Relaxed structures from a DFT study of RuO4 adsorbed on Ru(0001) precovered with 7.9 NH per nm²

They can include metastable forms and reference structures, such as a clean host or a free molecule. Learned potentials proposed many of the starting structures, and made any amorphous part.

A slab (H8N8Ru64), relaxed in rev-vdW-DF2 with the first 32 atoms held:
80
Lattice="10.8425 0 0 -5.4212 9.3898 0 0 0 22.5" pbc="T T F"
Ru 0 1.565 6
Ru 2.711 1.565 6
Ru 5.421 1.565 6
Ru 8.132 1.565 6
Ru -1.355 3.912 6
Ru 1.355 3.912 6
Ru 4.066 3.912 6
Ru 6.777 3.912 6
Ru -2.711 6.26 6
Ru 0 6.26 6
Ru 2.711 6.26 6
Ru 5.421 6.26 6
Ru -4.066 8.607 6
Ru -1.355 8.607 6
Ru 1.355 8.607 6
Ru 4.066 8.607 6
Ru 1.355 0.783 8.138
Ru 4.066 0.783 8.138
Ru 6.777 0.783 8.138
Ru 9.487 0.783 8.138
Ru 0 3.13 8.138
Ru 2.711 3.13 8.138
Ru 5.421 3.13 8.138
Ru 8.132 3.13 8.138
Ru -1.355 5.477 8.138
Ru 1.355 5.477 8.138
Ru 4.066 5.477 8.138
Ru 6.777 5.477 8.138
Ru -2.711 7.825 8.138
Ru 0 7.825 8.138
Ru 2.711 7.825 8.138
Ru 5.421 7.825 8.138
Ru 1.345 3.926 10.235
Ru 6.799 3.898 10.231
Ru -1.333 8.593 10.231
Ru 4.056 8.621 10.235
Ru -0.007 1.589 10.273
Ru 2.716 1.571 10.273
Ru 5.407 1.571 10.277
Ru 8.145 1.595 10.282
Ru -1.359 3.894 10.257
Ru 4.078 3.902 10.287
Ru -2.725 6.266 10.277
Ru 0.013 6.29 10.282
Ru 2.704 6.284 10.273
Ru 5.426 6.266 10.273
Ru -4.054 8.597 10.287
Ru 1.352 8.589 10.257
Ru 1.318 0.82 12.313
Ru 4.028 5.515 12.313
Ru 6.802 0.781 12.355
Ru 9.512 0.804 12.365
Ru 4.036 0.85 12.446
Ru 2.775 3.112 12.45
Ru 5.361 3.087 12.443
Ru -1.33 5.476 12.355
Ru 1.38 5.499 12.365
Ru 6.747 5.545 12.446
Ru -2.771 7.782 12.443
Ru -0.002 3.093 12.498
Ru 8.128 3.093 12.485
Ru -0.004 7.788 12.486
Ru 2.709 7.788 12.498
Ru 5.485 7.807 12.45
N 6.708 3.92 13.644
N -1.425 8.615 13.644
N -1.358 3.963 13.678
N 1.423 3.957 13.655
N 1.354 8.658 13.678
N 4.133 8.652 13.656
N 4.063 2.343 13.793
N 6.774 7.038 13.793
H 6.704 3.934 14.671
H -1.359 3.983 14.705
H 1.43 3.96 14.681
H -1.428 8.628 14.671
H 1.354 8.677 14.705
H 4.141 8.655 14.681
H 4.058 2.356 14.819
H 6.769 7.051 14.819

A slab (H8N8Ru64), relaxed in rev-vdW-DF2 with the first 32 atoms held:
80
Lattice="10.8425 0 0 -5.4212 9.3898 0 0 0 22.5" pbc="T T F"
Ru 0 1.565 6
Ru 2.711 1.565 6
Ru 5.421 1.565 6
Ru 8.132 1.565 6
Ru -1.355 3.912 6
Ru 1.355 3.912 6
Ru 4.066 3.912 6
Ru 6.777 3.912 6
Ru -2.711 6.26 6
Ru 0 6.26 6
Ru 2.711 6.26 6
Ru 5.421 6.26 6
Ru -4.066 8.607 6
Ru -1.355 8.607 6
Ru 1.355 8.607 6
Ru 4.066 8.607 6
Ru 1.355 0.783 8.138
Ru 4.066 0.783 8.138
Ru 6.777 0.783 8.138
Ru 9.487 0.783 8.138
Ru 0 3.13 8.138
Ru 2.711 3.13 8.138
Ru 5.421 3.13 8.138
Ru 8.132 3.13 8.138
Ru -1.355 5.477 8.138
Ru 1.355 5.477 8.138
Ru 4.066 5.477 8.138
Ru 6.777 5.477 8.138
Ru -2.711 7.825 8.138
Ru 0 7.825 8.138
Ru 2.711 7.825 8.138
Ru 5.421 7.825 8.138
Ru 0.003 1.583 10.211
Ru 5.424 1.583 10.21
Ru 0.003 6.278 10.211
Ru 5.424 6.277 10.21
Ru 2.712 1.543 10.277
Ru 8.133 1.542 10.277
Ru -1.325 3.918 10.267
Ru 1.327 3.918 10.271
Ru 4.096 3.918 10.267
Ru 6.748 3.918 10.271
Ru -2.71 6.237 10.276
Ru 2.711 6.237 10.277
Ru -4.094 8.614 10.27
Ru -1.325 8.613 10.267
Ru 1.327 8.613 10.271
Ru 4.096 8.613 10.267
Ru 2.712 3.215 12.334
Ru 8.133 3.215 12.333
Ru -2.71 7.909 12.333
Ru 2.713 7.91 12.333
Ru -0.003 3.044 12.367
Ru 5.418 3.042 12.366
Ru -0.003 7.74 12.367
Ru 5.418 7.737 12.365
Ru 1.391 0.73 12.476
Ru 4.031 0.73 12.477
Ru 6.81 0.729 12.478
Ru 9.45 0.731 12.475
Ru -1.392 5.425 12.475
Ru 1.39 5.424 12.476
Ru 4.03 5.427 12.476
Ru 6.811 5.426 12.477
N 0 1.554 13.684
N 5.422 1.553 13.687
N 0 6.248 13.683
N 5.422 6.249 13.686
N 2.711 4.624 13.781
N 8.131 4.624 13.781
N -2.71 9.318 13.781
N 2.711 9.318 13.781
H 0.002 1.53 14.71
H 5.424 1.531 14.712
H 0.002 6.224 14.709
H 5.424 6.227 14.712
H 2.71 4.629 14.806
H 8.131 4.63 14.806
H -2.71 9.323 14.806
H 2.71 9.321 14.806

A slab (H8N8Ru64), relaxed in rev-vdW-DF2 with the first 32 atoms held:
80
Lattice="10.8425 0 0 -5.4212 9.3898 0 0 0 22.5" pbc="T T F"
Ru 0 1.565 6
Ru 2.711 1.565 6
Ru 5.421 1.565 6
Ru 8.132 1.565 6
Ru -1.355 3.912 6
Ru 1.355 3.912 6
Ru 4.066 3.912 6
Ru 6.777 3.912 6
Ru -2.711 6.26 6
Ru 0 6.26 6
Ru 2.711 6.26 6
Ru 5.421 6.26 6
Ru -4.066 8.607 6
Ru -1.355 8.607 6
Ru 1.355 8.607 6
Ru 4.066 8.607 6
Ru 1.355 0.783 8.138
Ru 4.066 0.783 8.138
Ru 6.777 0.783 8.138
Ru 9.487 0.783 8.138
Ru 0 3.13 8.138
Ru 2.711 3.13 8.138
Ru 5.421 3.13 8.138
Ru 8.132 3.13 8.138
Ru -1.355 5.477 8.138
Ru 1.355 5.477 8.138
Ru 4.066 5.477 8.138
Ru 6.777 5.477 8.138
Ru -2.711 7.825 8.138
Ru 0 7.825 8.138
Ru 2.711 7.825 8.138
Ru 5.421 7.825 8.138
Ru 0.005 1.587 10.216
Ru 5.421 1.587 10.216
Ru -2.71 6.236 10.241
Ru -0.018 6.261 10.235
Ru 5.447 6.26 10.232
Ru 2.711 1.542 10.272
Ru 8.136 1.547 10.292
Ru -1.334 3.927 10.282
Ru 1.327 3.913 10.262
Ru 4.093 3.912 10.259
Ru 6.754 3.932 10.285
Ru 2.714 6.243 10.276
Ru -4.078 8.618 10.288
Ru -1.342 8.617 10.287
Ru 1.338 8.618 10.255
Ru 4.083 8.621 10.255
Ru 2.712 3.219 12.322
Ru 8.13 3.191 12.312
Ru 2.71 7.921 12.327
Ru -0.032 3.095 12.376
Ru 5.447 3.097 12.376
Ru 0.036 7.768 12.355
Ru 5.382 7.766 12.355
Ru -2.71 7.9 12.447
Ru 6.817 0.732 12.463
Ru 9.446 0.734 12.465
Ru 1.396 0.751 12.473
Ru 4.022 0.755 12.471
Ru -1.293 5.429 12.483
Ru 1.392 5.431 12.475
Ru 4.035 5.426 12.473
Ru 6.721 5.428 12.488
N -2.705 6.236 13.629
N -0.015 1.574 13.665
N 5.438 1.576 13.662
N 0.07 6.293 13.703
N 5.356 6.291 13.703
N 2.71 0.004 13.8
N 2.712 4.619 13.771
N 2.71 9.333 13.781
H -0.02 1.559 14.691
H 5.452 1.567 14.688
H -2.7 6.261 14.655
H 0.062 6.272 14.729
H 5.366 6.272 14.729
H 2.71 0.001 14.826
H 2.714 4.631 14.796
H 2.709 9.341 14.806

A slab (H8N8Ru64), relaxed in rev-vdW-DF2 with the first 32 atoms held:
80
Lattice="10.8425 0 0 -5.4212 9.3898 0 0 0 22.5" pbc="T T F"
Ru 0 1.565 6
Ru 2.711 1.565 6
Ru 5.421 1.565 6
Ru 8.132 1.565 6
Ru -1.355 3.912 6
Ru 1.355 3.912 6
Ru 4.066 3.912 6
Ru 6.777 3.912 6
Ru -2.711 6.26 6
Ru 0 6.26 6
Ru 2.711 6.26 6
Ru 5.421 6.26 6
Ru -4.066 8.607 6
Ru -1.355 8.607 6
Ru 1.355 8.607 6
Ru 4.066 8.607 6
Ru 1.355 0.783 8.138
Ru 4.066 0.783 8.138
Ru 6.777 0.783 8.138
Ru 9.487 0.783 8.138
Ru 0 3.13 8.138
Ru 2.711 3.13 8.138
Ru 5.421 3.13 8.138
Ru 8.132 3.13 8.138
Ru -1.355 5.477 8.138
Ru 1.355 5.477 8.138
Ru 4.066 5.477 8.138
Ru 6.777 5.477 8.138
Ru -2.711 7.825 8.138
Ru 0 7.825 8.138
Ru 2.711 7.825 8.138
Ru 5.421 7.825 8.138
Ru 0.007 1.579 10.222
Ru 5.421 1.588 10.21
Ru 6.751 3.912 10.239
Ru -0.011 6.265 10.222
Ru 5.439 6.263 10.223
Ru 2.712 1.549 10.275
Ru 8.134 1.558 10.294
Ru -1.335 3.914 10.252
Ru 1.315 3.908 10.299
Ru 4.091 3.911 10.274
Ru -2.702 6.235 10.277
Ru 2.717 6.241 10.275
Ru -4.083 8.623 10.272
Ru -1.334 8.625 10.255
Ru 1.336 8.617 10.264
Ru 4.09 8.604 10.262
Ru 0.007 7.753 12.34
Ru -2.696 7.886 12.341
Ru 2.704 7.91 12.328
Ru 5.467 3.074 12.365
Ru 2.709 3.221 12.352
Ru 8.104 3.195 12.35
Ru 6.752 5.45 12.361
Ru 5.418 7.754 12.363
Ru 1.413 0.73 12.462
Ru 4.032 0.746 12.464
Ru 6.822 0.737 12.475
Ru 9.451 0.7 12.47
Ru -0.024 3.086 12.474
Ru 4.047 5.424 12.488
Ru -1.353 5.478 12.47
Ru 1.414 5.456 12.498
N 0.023 1.477 13.673
N 5.43 1.567 13.671
N -1.444 3.891 13.687
N 0.028 6.321 13.7
N 5.463 6.251 13.679
N 2.725 4.633 13.791
N -2.69 9.315 13.773
N 2.706 9.309 13.785
H 0.011 1.46 14.7
H 5.437 1.563 14.697
H -1.441 3.883 14.714
H 5.494 6.239 14.704
H 0.015 6.296 14.726
H 2.733 4.646 14.816
H -2.694 9.325 14.798
H 2.709 9.308 14.81

A slab (H8N8O4Ru65), relaxed in rev-vdW-DF2 with the first 32 atoms held:
85
Lattice="10.8425 0 0 -5.4212 9.3898 0 0 0 22.5" pbc="T T F"
Ru 0 1.565 6
Ru 2.711 1.565 6
Ru 5.421 1.565 6
Ru 8.132 1.565 6
Ru -1.355 3.912 6
Ru 1.355 3.912 6
Ru 4.066 3.912 6
Ru 6.777 3.912 6
Ru -2.711 6.26 6
Ru 0 6.26 6
Ru 2.711 6.26 6
Ru 5.421 6.26 6
Ru -4.066 8.607 6
Ru -1.355 8.607 6
Ru 1.355 8.607 6
Ru 4.066 8.607 6
Ru 1.355 0.783 8.138
Ru 4.066 0.783 8.138
Ru 6.777 0.783 8.138
Ru 9.487 0.783 8.138
Ru 0 3.13 8.138
Ru 2.711 3.13 8.138
Ru 5.421 3.13 8.138
Ru 8.132 3.13 8.138
Ru -1.355 5.477 8.138
Ru 1.355 5.477 8.138
Ru 4.066 5.477 8.138
Ru 6.777 5.477 8.138
Ru -2.711 7.825 8.138
Ru 0 7.825 8.138
Ru 2.711 7.825 8.138
Ru 5.421 7.825 8.138
Ru 8.134 1.596 10.25
Ru 6.797 3.946 10.249
Ru -0.017 6.273 10.235
Ru 5.457 6.264 10.249
Ru -1.355 8.584 10.234
Ru 1.343 8.601 10.219
Ru -0.002 1.565 10.282
Ru 2.693 1.561 10.261
Ru 5.41 1.575 10.252
Ru -1.361 3.909 10.316
Ru 1.346 3.903 10.261
Ru 4.074 3.915 10.261
Ru 2.711 6.248 10.251
Ru -2.736 6.25 10.265
Ru -4.072 8.607 10.313
Ru 4.094 8.595 10.251
Ru 6.79 0.717 12.28
Ru 2.661 7.872 12.287
Ru 1.444 0.754 12.439
Ru 4.055 0.861 12.396
Ru 5.413 3.058 12.44
Ru 0.021 3.22 12.441
Ru 1.417 5.436 12.402
Ru -1.322 5.465 12.435
Ru 3.999 5.502 12.435
Ru -2.706 7.859 12.435
Ru 9.365 0.713 12.481
Ru 8.219 3.052 12.482
Ru 2.82 3.197 12.489
Ru 6.771 5.478 12.533
Ru 5.396 7.94 12.48
Ru 0.04 7.848 12.6
N 6.801 3.801 13.633
N 5.331 6.337 13.631
N 0.075 6.144 13.679
N -2.671 6.28 13.67
N -1.419 8.733 13.675
N 1.503 8.697 13.707
N 4.107 2.309 13.755
N 2.696 4.753 13.756
O 8.77 1.88 14.083
O 4.66 8.999 14.088
Ru -0.085 1.51 14.347
O 1.675 0.89 14.407
O 0.255 3.345 14.409
H 6.871 3.715 14.656
H 0.102 6.027 14.699
H -2.635 6.297 14.697
H 5.286 6.44 14.654
H 1.589 8.747 14.729
H -1.508 8.816 14.695
H 4.03 2.249 14.777
H 2.611 4.716 14.779

A slab (H8N8O4Ru65), relaxed in rev-vdW-DF2 with the first 32 atoms held:
85
Lattice="10.8425 0 0 -5.4212 9.3898 0 0 0 22.5" pbc="T T F"
Ru 0 1.565 6
Ru 2.711 1.565 6
Ru 5.421 1.565 6
Ru 8.132 1.565 6
Ru -1.355 3.912 6
Ru 1.355 3.912 6
Ru 4.066 3.912 6
Ru 6.777 3.912 6
Ru -2.711 6.26 6
Ru 0 6.26 6
Ru 2.711 6.26 6
Ru 5.421 6.26 6
Ru -4.066 8.607 6
Ru -1.355 8.607 6
Ru 1.355 8.607 6
Ru 4.066 8.607 6
Ru 1.355 0.783 8.138
Ru 4.066 0.783 8.138
Ru 6.777 0.783 8.138
Ru 9.487 0.783 8.138
Ru 0 3.13 8.138
Ru 2.711 3.13 8.138
Ru 5.421 3.13 8.138
Ru 8.132 3.13 8.138
Ru -1.355 5.477 8.138
Ru 1.355 5.477 8.138
Ru 4.066 5.477 8.138
Ru 6.777 5.477 8.138
Ru -2.711 7.825 8.138
Ru 0 7.825 8.138
Ru 2.711 7.825 8.138
Ru 5.421 7.825 8.138
Ru 8.134 1.548 10.233
Ru 1.351 3.915 10.219
Ru 1.371 8.614 10.233
Ru 0.005 1.53 10.275
Ru 2.691 1.556 10.275
Ru 5.417 1.568 10.312
Ru -1.367 3.917 10.251
Ru 4.064 3.934 10.275
Ru 6.775 3.91 10.272
Ru -2.709 6.259 10.253
Ru -0.01 6.268 10.251
Ru 2.743 6.272 10.275
Ru 5.397 6.283 10.252
Ru -4.098 8.617 10.252
Ru -1.354 8.61 10.272
Ru 4.08 8.599 10.289
Ru 0 3.198 12.307
Ru 1.296 5.444 12.307
Ru 4.12 0.743 12.434
Ru 6.769 0.787 12.41
Ru 5.482 3.103 12.434
Ru 8.127 3.188 12.408
Ru 6.826 5.416 12.419
Ru -2.633 7.813 12.419
Ru -0.052 7.8 12.408
Ru 9.513 0.82 12.466
Ru 1.366 0.889 12.467
Ru 2.57 3.211 12.476
Ru 3.979 5.415 12.467
Ru 2.691 7.784 12.466
Ru 5.438 7.815 12.534
Ru -1.365 5.483 12.696
N 8.116 1.642 13.633
N 5.425 6.13 13.623
N 1.28 8.582 13.633
N -3.951 8.67 13.623
N 0.147 4.61 13.743
N 4.05 8.617 13.688
N 8.016 4.616 13.794
N -1.345 7.182 13.794
O 1.904 2.087 14.058
O 3.212 4.35 14.058
O 4.267 0.605 14.415
Ru 3.909 2.438 14.389
O 5.675 3.043 14.415
H 5.379 6.023 14.645
H -3.882 8.762 14.645
H 8.029 1.667 14.656
H 1.216 8.645 14.656
H 4.033 8.626 14.716
H 0.303 4.52 14.753
H 7.882 4.512 14.807
H -1.322 7.351 14.807

A slab (H8N8O4Ru65), relaxed in rev-vdW-DF2 with the first 32 atoms held:
85
Lattice="10.8425 0 0 -5.4212 9.3898 0 0 0 22.5" pbc="T T F"
Ru 0 1.565 6
Ru 2.711 1.565 6
Ru 5.421 1.565 6
Ru 8.132 1.565 6
Ru -1.355 3.912 6
Ru 1.355 3.912 6
Ru 4.066 3.912 6
Ru 6.777 3.912 6
Ru -2.711 6.26 6
Ru 0 6.26 6
Ru 2.711 6.26 6
Ru 5.421 6.26 6
Ru -4.066 8.607 6
Ru -1.355 8.607 6
Ru 1.355 8.607 6
Ru 4.066 8.607 6
Ru 1.355 0.783 8.138
Ru 4.066 0.783 8.138
Ru 6.777 0.783 8.138
Ru 9.487 0.783 8.138
Ru 0 3.13 8.138
Ru 2.711 3.13 8.138
Ru 5.421 3.13 8.138
Ru 8.132 3.13 8.138
Ru -1.355 5.477 8.138
Ru 1.355 5.477 8.138
Ru 4.066 5.477 8.138
Ru 6.777 5.477 8.138
Ru -2.711 7.825 8.138
Ru 0 7.825 8.138
Ru 2.711 7.825 8.138
Ru 5.421 7.825 8.138
Ru 5.42 6.279 10.245
Ru -4.083 8.588 10.238
Ru -1.36 8.595 10.233
Ru 1.361 8.593 10.234
Ru 4.079 8.587 10.236
Ru -0.001 1.575 10.255
Ru 2.712 1.565 10.28
Ru 5.417 1.585 10.267
Ru 8.128 1.565 10.28
Ru -1.349 3.913 10.283
Ru 1.347 3.914 10.283
Ru 4.081 3.91 10.255
Ru 6.763 3.909 10.255
Ru -0.001 6.237 10.274
Ru -2.721 6.266 10.275
Ru 2.709 6.269 10.275
Ru 1.379 0.867 12.426
Ru 9.468 0.865 12.425
Ru 2.624 3.082 12.411
Ru 8.219 3.083 12.417
Ru 1.407 5.514 12.449
Ru 4.04 5.479 12.408
Ru 6.803 5.474 12.412
Ru -2.701 7.82 12.396
Ru 0.004 7.767 12.416
Ru 2.706 7.819 12.399
Ru 4.067 0.766 12.461
Ru 6.774 0.764 12.462
Ru 5.424 3.114 12.544
Ru -1.413 5.516 12.457
Ru 5.421 7.83 12.502
Ru -0.004 3.074 12.646
N 3.928 3.918 13.635
N 6.916 3.917 13.641
N -1.358 8.512 13.649
N -4.014 8.671 13.622
N 4.02 8.672 13.626
N 5.42 1.526 13.707
N 5.424 6.227 13.655
N 1.364 8.51 13.654
O 1.44 2.295 13.854
O 9.401 2.292 13.857
Ru -0.002 4.94 14.482
O -1.685 5.567 14.516
O 1.686 5.551 14.51
H -3.977 8.701 14.649
H 5.423 1.508 14.735
H 3.823 3.92 14.658
H 7.022 3.917 14.664
H 5.424 6.197 14.683
H 1.369 8.445 14.679
H -1.359 8.45 14.675
H 3.988 8.707 14.653

A slab (H8N8O4Ru65), relaxed in rev-vdW-DF2 with the first 32 atoms held:
85
Lattice="10.8425 0 0 -5.4212 9.3898 0 0 0 22.5" pbc="T T F"
Ru 0 1.565 6
Ru 2.711 1.565 6
Ru 5.421 1.565 6
Ru 8.132 1.565 6
Ru -1.355 3.912 6
Ru 1.355 3.912 6
Ru 4.066 3.912 6
Ru 6.777 3.912 6
Ru -2.711 6.26 6
Ru 0 6.26 6
Ru 2.711 6.26 6
Ru 5.421 6.26 6
Ru -4.066 8.607 6
Ru -1.355 8.607 6
Ru 1.355 8.607 6
Ru 4.066 8.607 6
Ru 1.355 0.783 8.138
Ru 4.066 0.783 8.138
Ru 6.777 0.783 8.138
Ru 9.487 0.783 8.138
Ru 0 3.13 8.138
Ru 2.711 3.13 8.138
Ru 5.421 3.13 8.138
Ru 8.132 3.13 8.138
Ru -1.355 5.477 8.138
Ru 1.355 5.477 8.138
Ru 4.066 5.477 8.138
Ru 6.777 5.477 8.138
Ru -2.711 7.825 8.138
Ru 0 7.825 8.138
Ru 2.711 7.825 8.138
Ru 5.421 7.825 8.138
Ru 5.407 1.572 10.227
Ru 4.08 3.913 10.249
Ru -0.025 6.269 10.233
Ru 5.448 6.271 10.237
Ru -1.349 8.612 10.245
Ru 1.346 8.599 10.228
Ru 4.092 8.603 10.247
Ru 2.699 1.546 10.266
Ru -0.011 1.558 10.279
Ru 8.121 1.585 10.28
Ru -1.354 3.912 10.314
Ru 1.349 3.902 10.265
Ru 6.786 3.939 10.26
Ru -2.727 6.248 10.258
Ru 2.723 6.25 10.252
Ru -4.08 8.607 10.3
Ru 2.766 3.209 12.338
Ru 2.667 7.871 12.277
Ru 6.778 0.726 12.406
Ru 1.475 0.763 12.431
Ru 4.05 0.812 12.411
Ru 5.429 3.112 12.406
Ru 0.034 3.223 12.44
Ru 1.431 5.428 12.422
Ru -1.315 5.46 12.43
Ru 4.007 5.458 12.431
Ru -2.706 7.861 12.427
Ru 9.374 0.718 12.5
Ru 8.251 3.065 12.494
Ru 6.761 5.499 12.513
Ru 5.387 7.942 12.478
Ru 0.039 7.81 12.63
N 5.409 1.584 13.633
N 6.821 3.857 13.617
N 5.318 6.336 13.63
N 2.727 4.643 13.749
N 0.077 6.108 13.695
N -2.676 6.279 13.65
N 1.537 8.612 13.731
N -1.445 8.694 13.697
O 8.802 1.898 14.102
O 4.669 9.015 14.09
O 1.702 0.891 14.394
Ru -0.05 1.526 14.359
O 0.273 3.356 14.412
H 6.866 3.785 14.642
H 5.441 1.538 14.659
H 0.097 5.979 14.715
H -2.651 6.299 14.677
H 5.29 6.427 14.655
H -1.564 8.783 14.714
H 2.644 4.618 14.771
H 1.622 8.678 14.753

A slab (H8N8O4Ru65), relaxed in rev-vdW-DF2 with the first 32 atoms held:
85
Lattice="10.8425 0 0 -5.4212 9.3898 0 0 0 22.5" pbc="T T F"
Ru 0 1.565 6
Ru 2.711 1.565 6
Ru 5.421 1.565 6
Ru 8.132 1.565 6
Ru -1.355 3.912 6
Ru 1.355 3.912 6
Ru 4.066 3.912 6
Ru 6.777 3.912 6
Ru -2.711 6.26 6
Ru 0 6.26 6
Ru 2.711 6.26 6
Ru 5.421 6.26 6
Ru -4.066 8.607 6
Ru -1.355 8.607 6
Ru 1.355 8.607 6
Ru 4.066 8.607 6
Ru 1.355 0.783 8.138
Ru 4.066 0.783 8.138
Ru 6.777 0.783 8.138
Ru 9.487 0.783 8.138
Ru 0 3.13 8.138
Ru 2.711 3.13 8.138
Ru 5.421 3.13 8.138
Ru 8.132 3.13 8.138
Ru -1.355 5.477 8.138
Ru 1.355 5.477 8.138
Ru 4.066 5.477 8.138
Ru 6.777 5.477 8.138
Ru -2.711 7.825 8.138
Ru 0 7.825 8.138
Ru 2.711 7.825 8.138
Ru 5.421 7.825 8.138
Ru 1.321 3.927 10.211
Ru 6.793 3.919 10.239
Ru -4.099 8.585 10.24
Ru 1.374 8.616 10.234
Ru 2.707 1.539 10.253
Ru -0.001 1.556 10.261
Ru 5.428 1.566 10.254
Ru 8.14 1.567 10.251
Ru -1.356 3.91 10.261
Ru 4.082 3.93 10.283
Ru -2.701 6.262 10.27
Ru -0.005 6.26 10.263
Ru 2.744 6.272 10.303
Ru 5.386 6.269 10.26
Ru -1.349 8.62 10.278
Ru 4.077 8.557 10.251
Ru 6.743 0.755 12.34
Ru 2.603 3.08 12.257
Ru 5.578 3.057 12.343
Ru 1.312 5.42 12.322
Ru 1.373 0.824 12.407
Ru 9.465 0.822 12.434
Ru 6.833 5.421 12.398
Ru -2.641 7.834 12.425
Ru -0.046 7.822 12.436
Ru 4.065 0.843 12.492
Ru 8.208 3.159 12.464
Ru 3.936 5.367 12.544
Ru 2.676 7.81 12.466
Ru 5.42 7.804 12.527
Ru 0.06 3.106 12.651
Ru -1.363 5.526 12.71
N 5.419 6.12 13.609
N -3.976 8.659 13.625
N 1.285 8.639 13.657
N 4.023 8.636 13.673
O 1.516 2.29 13.82
N 9.427 2.26 13.77
N 7.998 4.653 13.789
N 0.174 4.771 13.805
N -1.353 7.221 13.804
O 5.85 2.884 14.317
Ru 4.023 2.821 14.372
O 3.791 0.966 14.465
O 3.404 4.525 14.555
H 5.376 6.036 14.635
H -3.903 8.773 14.645
H 1.254 8.678 14.682
H 4.007 8.655 14.701
H 9.374 2.259 14.796
H 7.86 4.549 14.802
H 0.299 4.739 14.825
H -1.345 7.352 14.823

A slab (H8N8Ru64), relaxed in rev-vdW-DF2 with the first 32 atoms held:
80
Lattice="10.8425 0 0 -5.4212 9.3898 0 0 0 22.5" pbc="T T F"
Ru 0 1.565 6
Ru 2.711 1.565 6
Ru 5.421 1.565 6
Ru 8.132 1.565 6
Ru -1.355 3.912 6
Ru 1.355 3.912 6
Ru 4.066 3.912 6
Ru 6.777 3.912 6
Ru -2.711 6.26 6
Ru 0 6.26 6
Ru 2.711 6.26 6
Ru 5.421 6.26 6
Ru -4.066 8.607 6
Ru -1.355 8.607 6
Ru 1.355 8.607 6
Ru 4.066 8.607 6
Ru 1.355 0.783 8.138
Ru 4.066 0.783 8.138
Ru 6.777 0.783 8.138
Ru 9.487 0.783 8.138
Ru 0 3.13 8.138
Ru 2.711 3.13 8.138
Ru 5.421 3.13 8.138
Ru 8.132 3.13 8.138
Ru -1.355 5.477 8.138
Ru 1.355 5.477 8.138
Ru 4.066 5.477 8.138
Ru 6.777 5.477 8.138
Ru -2.711 7.825 8.138
Ru 0 7.825 8.138
Ru 2.711 7.825 8.138
Ru 5.421 7.825 8.138
Ru 2.703 1.565 10.247
Ru 1.354 3.906 10.248
Ru 6.79 3.93 10.246
Ru -0.018 6.276 10.249
Ru 5.442 6.266 10.241
Ru 4.081 8.599 10.248
Ru 0.012 1.571 10.258
Ru 5.41 1.566 10.273
Ru 8.13 1.577 10.252
Ru -1.356 3.923 10.281
Ru 4.067 3.909 10.27
Ru -2.728 6.251 10.268
Ru 2.709 6.25 10.271
Ru -4.059 8.605 10.275
Ru -1.352 8.58 10.251
Ru 1.339 8.601 10.255
Ru 1.277 0.779 12.322
Ru 6.826 0.773 12.341
Ru 9.528 0.806 12.305
Ru -0.043 3.062 12.324
Ru 2.733 7.875 12.347
Ru 4.03 0.859 12.43
Ru 8.178 3.077 12.382
Ru 1.404 5.413 12.431
Ru 5.399 7.879 12.374
Ru 2.743 3.149 12.546
Ru 5.409 3.051 12.462
Ru -1.328 5.445 12.454
Ru 3.993 5.498 12.458
Ru 6.749 5.463 12.547
Ru -2.729 7.865 12.453
Ru 0.045 7.846 12.575
N 6.825 3.76 13.668
N 0.067 6.146 13.687
N -2.688 6.27 13.67
N 5.311 6.371 13.671
N -1.418 8.719 13.682
N 1.525 8.706 13.699
N 4.094 2.307 13.781
N 2.688 4.74 13.781
H 6.839 3.734 14.695
H 0.095 6.111 14.714
H -2.656 6.287 14.698
H 5.291 6.384 14.698
H 1.557 8.721 14.725
H -1.435 8.758 14.709
H 4.1 2.275 14.807
H 2.663 4.766 14.807
